Relaxed structures: Pm-3n Cr3Si(100) on P63/mmc Ru(0001)

3 cells of Cr3Si(100) on 10 of Ru(0001), with [010] along [1-100]; the film is strained by +4.7% and +0.7% in the plane and −1.1% along its normal. The learned potential PET-MAD placed the film on the substrate, for up to three pairs of terminations. DFT then relaxed up to 6 Å on each side of the interface, with the rest of the substrate held and the rest of the film rigid, and the same atoms of each slab alone.

The interface (54 Cr, 60 Ru and 18 Si atoms), relaxed in r2SCAN+rVV10:
132
Lattice="0 4.6751 0 -13.4958 0 0 0 0 38.4" pbc="T T F"
Ru -10.796 1.557 6.996
Ru -8.097 1.557 6.996
Ru -5.397 1.557 6.996
Ru -2.698 1.557 6.996
Ru 0.001 1.557 6.996
Ru -12.145 3.895 6.996
Ru -9.446 3.895 6.996
Ru -6.747 3.895 6.996
Ru -4.048 3.895 6.996
Ru -1.349 3.895 6.996
Ru -12.146 0.779 9.049
Ru -9.447 0.779 9.049
Ru -6.748 0.779 9.049
Ru -4.049 0.779 9.049
Ru -1.349 0.779 9.049
Ru -10.796 3.117 9.049
Ru -8.097 3.117 9.049
Ru -5.398 3.117 9.049
Ru -2.699 3.117 9.049
Ru 0 3.117 9.049
Ru -10.797 1.557 11.2
Ru -8.098 1.557 11.2
Ru -5.399 1.557 11.2
Ru -2.7 1.557 11.2
Ru -0.001 1.557 11.2
Ru -12.147 3.895 11.2
Ru -9.448 3.895 11.2
Ru -6.749 3.895 11.2
Ru -4.049 3.895 11.2
Ru -1.35 3.895 11.2
Ru -12.147 0.778 13.344
Ru -9.45 0.781 13.332
Ru -6.746 0.781 13.332
Ru -4.049 0.778 13.344
Ru -8.098 3.117 13.341
Ru -1.35 0.779 13.355
Ru -13.494 3.115 13.356
Ru -10.802 3.119 13.351
Ru -5.394 3.119 13.351
Ru -2.702 3.115 13.356
Ru -13.486 1.557 15.443
Ru -8.098 1.567 15.419
Ru -2.71 1.557 15.443
Ru -10.811 1.552 15.454
Ru -5.385 1.552 15.454
Ru -12.16 3.907 15.482
Ru -9.43 3.899 15.471
Ru -6.767 3.899 15.471
Ru -4.036 3.907 15.482
Ru -1.35 3.864 15.483
Ru -9.416 0.796 17.541
Ru -6.78 0.797 17.541
Ru -1.35 0.768 17.525
Ru -10.77 3.137 17.524
Ru -5.426 3.136 17.523
Ru -13.45 3.118 17.645
Ru -8.098 3.095 17.623
Ru -2.746 3.117 17.646
Ru -12.173 0.824 17.657
Ru -4.023 0.824 17.657
Si -10.395 1.831 19.533
Si -5.801 1.831 19.533
Si -1.35 2.077 19.545
Cr -11.477 4.186 19.663
Cr -9.272 4.167 19.65
Cr -6.924 4.167 19.651
Cr -4.719 4.187 19.662
Cr -2.437 4.402 19.705
Cr -0.263 4.402 19.705
Cr -8.098 1.824 20.449
Cr -12.613 1.953 20.527
Cr -3.583 1.954 20.527
Cr -10.344 0.722 21.746
Cr -5.85 0.722 21.746
Cr -10.342 3.053 21.73
Cr -5.853 3.054 21.73
Cr -1.35 0.803 21.759
Cr -1.349 3.138 21.773
Si -8.098 4.21 21.756
Si -12.589 4.272 21.795
Si -3.606 4.272 21.795
Cr -8.097 1.879 22.721
Cr -12.595 1.931 22.754
Cr -3.598 1.931 22.754
Si -10.341 1.908 23.933
Si -5.853 1.909 23.933
Si -1.349 1.934 23.947
Cr -9.227 4.242 23.94
Cr -6.966 4.243 23.94
Cr -11.46 4.25 23.955
Cr -4.734 4.251 23.954
Cr -2.467 4.269 23.955
Cr -0.23 4.269 23.955
Cr -12.598 1.915 25.057
Cr -8.099 1.915 25.057
Cr -3.6 1.915 25.057
Cr -10.348 0.745 26.148
Cr -5.849 0.745 26.148
Cr -1.351 0.745 26.148
Cr -10.346 3.09 26.148
Cr -5.848 3.09 26.148
Cr -1.349 3.09 26.148
Si -12.597 4.254 26.148
Si -8.098 4.254 26.148
Si -3.599 4.254 26.148
Cr -12.594 1.915 27.165
Cr -8.095 1.915 27.165
Cr -3.596 1.915 27.165
Si -10.344 1.917 28.315
Si -5.845 1.917 28.315
Si -1.347 1.917 28.315
Cr -11.462 4.255 28.356
Cr -9.228 4.253 28.366
Cr -6.964 4.255 28.356
Cr -4.73 4.253 28.366
Cr -2.465 4.255 28.356
Cr -0.231 4.253 28.366
Cr -12.591 1.915 29.506
Cr -8.092 1.915 29.506
Cr -3.593 1.915 29.506
Cr -10.33 0.844 30.515
Cr -5.832 0.844 30.515
Cr -1.333 0.844 30.515
Cr -10.33 2.99 30.514
Cr -5.832 2.99 30.514
Cr -1.333 2.99 30.514
Si -12.583 4.253 30.613
Si -8.085 4.253 30.613
Si -3.586 4.253 30.613
Cr -12.733 1.912 31.469
Cr -8.235 1.912 31.469
Cr -3.736 1.912 31.469

The strained slab of Pm-3n Cr3Si(100) alone (54 Cr and 18 Si atoms), relaxed in r2SCAN+rVV10:
72
Lattice="0 4.6751 0 -13.4958 0 0 0 0 25.6" pbc="T T F"
Si -10.347 1.896 6.818
Si -5.848 1.896 6.818
Si -1.35 1.896 6.818
Cr -11.324 4.233 7.015
Cr -9.371 4.234 7.015
Cr -6.825 4.233 7.015
Cr -4.872 4.233 7.015
Cr -2.326 4.233 7.015
Cr -0.373 4.233 7.015
Cr -12.596 1.896 7.81
Cr -8.098 1.896 7.81
Cr -3.599 1.896 7.81
Cr -10.346 0.736 9.08
Cr -5.848 0.736 9.08
Cr -1.349 0.736 9.08
Cr -10.347 3.055 9.08
Cr -5.848 3.055 9.08
Cr -1.349 3.055 9.08
Si -12.596 4.233 9.067
Si -8.098 4.233 9.066
Si -3.599 4.233 9.067
Cr -12.595 1.895 10.054
Cr -8.097 1.896 10.054
Cr -3.598 1.895 10.054
Si -10.346 1.896 11.254
Si -5.847 1.896 11.254
Si -1.349 1.896 11.254
Cr -11.468 4.233 11.268
Cr -9.224 4.233 11.268
Cr -6.969 4.233 11.268
Cr -4.725 4.233 11.268
Cr -2.47 4.233 11.268
Cr -0.227 4.233 11.268
Cr -12.597 1.895 12.372
Cr -8.098 1.895 12.372
Cr -3.6 1.895 12.372
Cr -10.347 0.725 13.462
Cr -5.848 0.725 13.462
Cr -1.35 0.725 13.462
Cr -10.345 3.07 13.462
Cr -5.847 3.07 13.462
Cr -1.348 3.07 13.462
Si -12.596 4.234 13.462
Si -8.097 4.234 13.462
Si -3.599 4.234 13.462
Cr -12.593 1.894 14.48
Cr -8.094 1.894 14.48
Cr -3.596 1.894 14.48
Si -10.343 1.897 15.63
Si -5.845 1.897 15.63
Si -1.346 1.897 15.63
Cr -11.461 4.234 15.67
Cr -9.228 4.233 15.68
Cr -6.963 4.234 15.67
Cr -4.729 4.233 15.68
Cr -2.464 4.234 15.67
Cr -0.23 4.233 15.68
Cr -12.59 1.894 16.821
Cr -8.091 1.894 16.821
Cr -3.593 1.894 16.821
Cr -10.33 0.824 17.83
Cr -5.831 0.824 17.83
Cr -1.332 0.824 17.83
Cr -10.33 2.97 17.829
Cr -5.831 2.97 17.829
Cr -1.332 2.97 17.829
Si -12.582 4.233 17.927
Si -8.084 4.233 17.927
Si -3.585 4.233 17.927
Cr -12.733 1.892 18.783
Cr -8.234 1.892 18.783
Cr -3.735 1.892 18.783

The interface (54 Cr, 60 Ru and 18 Si atoms), relaxed in r2SCAN+rVV10:
132
Lattice="0 4.6751 0 -13.4958 0 0 0 0 38.4" pbc="T T F"
Ru -10.796 1.557 7.107
Ru -8.097 1.557 7.107
Ru -5.397 1.557 7.107
Ru -2.698 1.557 7.107
Ru 0.001 1.557 7.107
Ru -12.145 3.895 7.107
Ru -9.446 3.895 7.107
Ru -6.747 3.895 7.107
Ru -4.048 3.895 7.107
Ru -1.349 3.895 7.107
Ru -12.146 0.779 9.159
Ru -9.447 0.779 9.159
Ru -6.748 0.779 9.159
Ru -4.049 0.779 9.159
Ru -1.349 0.779 9.159
Ru -10.796 3.117 9.159
Ru -8.097 3.117 9.159
Ru -5.398 3.117 9.159
Ru -2.699 3.117 9.159
Ru 0 3.117 9.159
Ru -10.797 1.557 11.31
Ru -8.098 1.557 11.31
Ru -5.399 1.557 11.31
Ru -2.7 1.557 11.31
Ru -0.001 1.557 11.31
Ru -12.147 3.895 11.31
Ru -9.448 3.895 11.31
Ru -6.749 3.895 11.31
Ru -4.049 3.895 11.31
Ru -1.35 3.895 11.31
Ru -12.171 0.801 13.412
Ru -9.421 0.801 13.413
Ru -10.796 3.115 13.448
Ru -6.752 0.783 13.455
Ru -4.048 0.799 13.459
Ru -1.346 0.782 13.456
Ru -8.07 3.094 13.457
Ru -5.405 3.099 13.475
Ru -2.692 3.098 13.475
Ru -0.027 3.094 13.458
Ru -10.795 1.422 15.471
Ru -4.047 3.938 15.498
Ru -12.25 3.961 15.472
Ru -9.341 3.962 15.473
Ru -5.416 1.506 15.632
Ru -2.68 1.506 15.635
Ru -6.757 3.912 15.616
Ru -1.339 3.91 15.616
Ru -13.48 1.538 15.667
Ru -8.111 1.54 15.671
Ru -10.798 3.086 17.22
Ru -5.262 3.093 17.59
Ru -2.826 3.094 17.598
Ru -13.315 3.128 17.726
Ru -8.265 3.129 17.73
Ru -4.049 0.82 17.847
Ru -1.287 0.814 17.944
Ru -12.095 0.799 17.982
Ru -9.491 0.811 17.98
Ru -6.81 0.816 17.95
Cr -10.724 3.199 19.351
Cr -6.52 3.233 19.365
Cr -1.539 3.232 19.364
Cr -4.013 4.348 20.145
Si -10.765 0.861 20.236
Cr -12.999 2.018 20.22
Cr -8.523 2.016 20.224
Cr -4.014 2.053 20.153
Cr -12.993 4.362 20.234
Cr -8.53 4.367 20.241
Si -6.232 0.879 20.295
Si -1.791 0.879 20.306
Cr -10.771 3.2 21.442
Cr -6.248 3.208 21.425
Cr -1.777 3.209 21.424
Si -4.012 3.203 22.445
Cr -11.895 0.853 22.48
Cr -9.628 0.854 22.481
Cr -7.4 0.86 22.483
Cr -5.117 0.863 22.48
Cr -2.911 0.864 22.482
Cr -0.626 0.86 22.484
Si -13.026 3.191 22.468
Si -8.5 3.191 22.465
Cr -10.759 3.193 23.602
Cr -6.251 3.196 23.632
Cr -1.776 3.196 23.634
Si -10.761 0.858 24.694
Si -6.263 0.858 24.694
Si -1.764 0.858 24.694
Cr -13.011 2.024 24.693
Cr -8.513 2.024 24.693
Cr -4.014 2.024 24.693
Cr -13.01 4.369 24.693
Cr -8.511 4.369 24.693
Cr -4.013 4.369 24.693
Cr -10.762 3.195 25.784
Cr -6.263 3.195 25.784
Cr -1.765 3.195 25.784
Cr -11.91 0.858 26.885
Cr -9.616 0.858 26.886
Cr -7.412 0.858 26.885
Cr -5.117 0.858 26.886
Cr -2.913 0.858 26.885
Cr -0.619 0.858 26.886
Si -13.012 3.197 26.884
Si -8.513 3.197 26.884
Si -4.014 3.197 26.884
Cr -10.763 3.195 28.062
Cr -6.265 3.195 28.062
Cr -1.766 3.195 28.062
Si -10.764 0.859 29.049
Si -6.265 0.859 29.049
Si -1.767 0.859 29.049
Cr -13.012 2.051 29.072
Cr -8.514 2.051 29.072
Cr -4.015 2.051 29.072
Cr -13.012 4.341 29.072
Cr -8.513 4.341 29.072
Cr -4.015 4.341 29.072
Cr -10.765 3.199 30.316
Cr -6.266 3.199 30.316
Cr -1.768 3.199 30.316
Cr -12.017 0.858 31.102
Cr -9.51 0.855 31.098
Cr -7.519 0.858 31.102
Cr -5.011 0.855 31.098
Cr -3.02 0.858 31.102
Cr -0.513 0.855 31.098
Si -13.015 3.195 31.328
Si -8.516 3.195 31.328
Si -4.018 3.195 31.328

The strained slab of Pm-3n Cr3Si(100) alone (54 Cr and 18 Si atoms), relaxed in r2SCAN+rVV10:
72
Lattice="0 4.6751 0 -13.4958 0 0 0 0 25.6" pbc="T T F"
Cr -10.783 3.177 6.81
Cr -6.176 3.177 6.811
Cr -1.747 3.177 6.814
Si -10.739 0.84 7.594
Si -6.23 0.84 7.598
Si -1.74 0.84 7.606
Cr -12.989 2.009 7.795
Cr -8.483 1.988 7.805
Cr -3.984 2.017 7.793
Cr -12.989 4.346 7.795
Cr -3.984 4.338 7.793
Cr -8.483 4.367 7.805
Cr -10.732 3.178 8.796
Cr -6.241 3.178 8.8
Cr -1.737 3.178 8.811
Cr -11.845 0.84 9.912
Cr -9.626 0.84 9.907
Cr -7.346 0.84 9.907
Cr -5.126 0.84 9.914
Cr -2.849 0.84 9.914
Cr -0.627 0.84 9.912
Si -12.979 3.178 9.958
Si -8.487 3.178 9.954
Si -3.991 3.178 9.96
Cr -10.733 3.177 11.099
Cr -6.24 3.177 11.099
Cr -1.737 3.177 11.098
Si -10.735 0.84 12.144
Si -6.237 0.84 12.144
Si -1.738 0.84 12.144
Cr -12.985 2.005 12.144
Cr -8.487 2.005 12.144
Cr -3.988 2.005 12.144
Cr -12.983 4.351 12.144
Cr -8.485 4.351 12.144
Cr -3.986 4.351 12.144
Cr -10.736 3.177 13.235
Cr -6.237 3.177 13.235
Cr -1.739 3.177 13.235
Cr -11.884 0.839 14.335
Cr -9.589 0.84 14.336
Cr -7.385 0.839 14.335
Cr -5.091 0.84 14.336
Cr -2.887 0.839 14.335
Cr -0.592 0.84 14.336
Si -12.986 3.179 14.334
Si -8.487 3.179 14.334
Si -3.988 3.179 14.334
Cr -10.737 3.176 15.513
Cr -6.239 3.176 15.513
Cr -1.74 3.176 15.513
Si -10.738 0.841 16.5
Si -6.239 0.841 16.5
Si -1.74 0.841 16.5
Cr -12.986 2.033 16.523
Cr -8.488 2.033 16.523
Cr -3.989 2.033 16.523
Cr -12.986 4.323 16.523
Cr -8.487 4.323 16.523
Cr -3.989 4.323 16.523
Cr -10.739 3.18 17.767
Cr -6.24 3.18 17.767
Cr -1.741 3.18 17.767
Cr -9.484 0.837 18.549
Cr -4.985 0.837 18.549
Cr -0.486 0.837 18.549
Cr -11.991 0.84 18.553
Cr -7.492 0.84 18.553
Cr -2.994 0.84 18.553
Si -12.989 3.177 18.779
Si -8.49 3.177 18.779
Si -3.991 3.177 18.779
